Relaxed structures: Cu(111) on Ti-ended Ti2AlN(0001) (211 MAX structure)

The metal film is strained to fit the substrate, and the learned potential PET-MAD placed it. DFT then relaxed the substrate's upper half and the film's two nearest planes, with the rest of the film rigid.

The substrate's slab alone (18 Al, 18 N and 36 Ti atoms), relaxed in r2SCAN+rVV10:
72
Lattice="8.9128 0 0 -4.4564 7.7187 0 0 0 30.8924" pbc="T T F"
Al 0 1.715 5.5
Al 2.971 1.715 5.5
Al 5.942 1.715 5.5
Al -1.485 4.288 5.5
Al 1.486 4.288 5.5
Al 4.457 4.288 5.5
Al -2.971 6.861 5.5
Al 0 6.861 5.5
Al 2.971 6.861 5.5
Ti 1.486 0.858 7.725
Ti 4.456 0.858 7.725
Ti 7.427 0.858 7.725
Ti 0 3.43 7.725
Ti 2.971 3.43 7.725
Ti 5.942 3.43 7.725
Ti -1.485 6.003 7.725
Ti 1.486 6.003 7.725
Ti 4.456 6.003 7.725
N 0 0 8.906
N 2.971 0 8.906
N 5.942 0 8.906
N -1.485 2.573 8.906
N 1.486 2.573 8.906
N 4.457 2.573 8.906
N -2.971 5.145 8.906
N 0 5.145 8.906
N 2.971 5.145 8.906
Ti 0 1.715 10.068
Ti 2.971 1.715 10.068
Ti 5.942 1.715 10.068
Ti -1.485 4.288 10.068
Ti 1.486 4.288 10.068
Ti 4.456 4.288 10.068
Ti -2.971 6.861 10.068
Ti 0 6.861 10.068
Ti 2.971 6.861 10.068
Al 1.486 0.858 12.303
Al 4.456 0.858 12.303
Al 7.427 0.858 12.303
Al 0 3.431 12.303
Al 2.971 3.431 12.303
Al 5.942 3.431 12.303
Al -1.485 6.003 12.303
Al 1.486 6.003 12.303
Al 4.456 6.003 12.303
Ti -0.002 1.714 14.547
Ti 2.969 1.714 14.547
Ti 5.94 1.714 14.547
Ti -1.487 4.287 14.547
Ti 1.484 4.287 14.547
Ti 4.455 4.287 14.547
Ti -2.973 6.86 14.547
Ti -0.002 6.86 14.547
Ti 2.969 6.86 14.547
N 1.483 2.571 15.709
N 4.454 2.571 15.709
N 7.425 2.571 15.709
N -0.002 5.144 15.709
N 2.969 5.144 15.709
N 5.94 5.144 15.709
N -1.488 7.717 15.709
N 1.483 7.717 15.709
N 4.454 7.717 15.709
Ti 1.484 0.856 16.838
Ti 4.455 0.856 16.838
Ti 7.425 0.856 16.838
Ti -0.002 3.429 16.838
Ti 2.969 3.429 16.838
Ti 5.94 3.429 16.838
Ti -1.487 6.002 16.838
Ti 1.484 6.002 16.838
Ti 4.455 6.002 16.838

The strained film alone (52 Cu atoms), relaxed in r2SCAN+rVV10:
52
Lattice="8.9128 0 0 -4.4564 7.7187 0 0 0 30.8924" pbc="T T F"
Cu -0.053 0.427 19.116
Cu 2.346 1.021 19.116
Cu 4.746 1.615 19.116
Cu 7.146 2.209 19.116
Cu 0.632 2.802 19.116
Cu 3.032 3.396 19.116
Cu 5.432 3.99 19.116
Cu -1.082 4.584 19.116
Cu 1.318 5.177 19.116
Cu 3.718 5.771 19.116
Cu -2.796 6.365 19.116
Cu -0.396 6.959 19.116
Cu 2.004 7.552 19.116
Cu 5.089 0.23 21.181
Cu 7.488 0.824 21.181
Cu 0.975 1.418 21.181
Cu 3.375 2.011 21.181
Cu 5.774 2.605 21.181
Cu -0.739 3.199 21.181
Cu 1.661 3.793 21.181
Cu 4.06 4.386 21.181
Cu -2.453 4.98 21.181
Cu -0.053 5.574 21.181
Cu 2.346 6.168 21.181
Cu 4.746 6.761 21.181
Cu -1.767 7.355 21.181
Cu 1.318 0.033 23.248
Cu 3.717 0.627 23.248
Cu 6.117 1.221 23.248
Cu -0.396 1.814 23.248
Cu 2.003 2.408 23.248
Cu 4.403 3.002 23.248
Cu 6.802 3.596 23.248
Cu 0.289 4.189 23.248
Cu 2.689 4.783 23.248
Cu 5.088 5.377 23.248
Cu -1.425 5.971 23.248
Cu 0.975 6.564 23.248
Cu 3.374 7.158 23.248
Cu -0.054 0.429 25.304
Cu 2.346 1.023 25.304
Cu 4.746 1.617 25.304
Cu 7.145 2.21 25.304
Cu 0.632 2.804 25.304
Cu 3.032 3.398 25.304
Cu 5.431 3.991 25.304
Cu -1.082 4.585 25.304
Cu 1.318 5.179 25.304
Cu 3.717 5.773 25.304
Cu -2.796 6.366 25.304
Cu -0.396 6.96 25.304
Cu 2.003 7.554 25.304
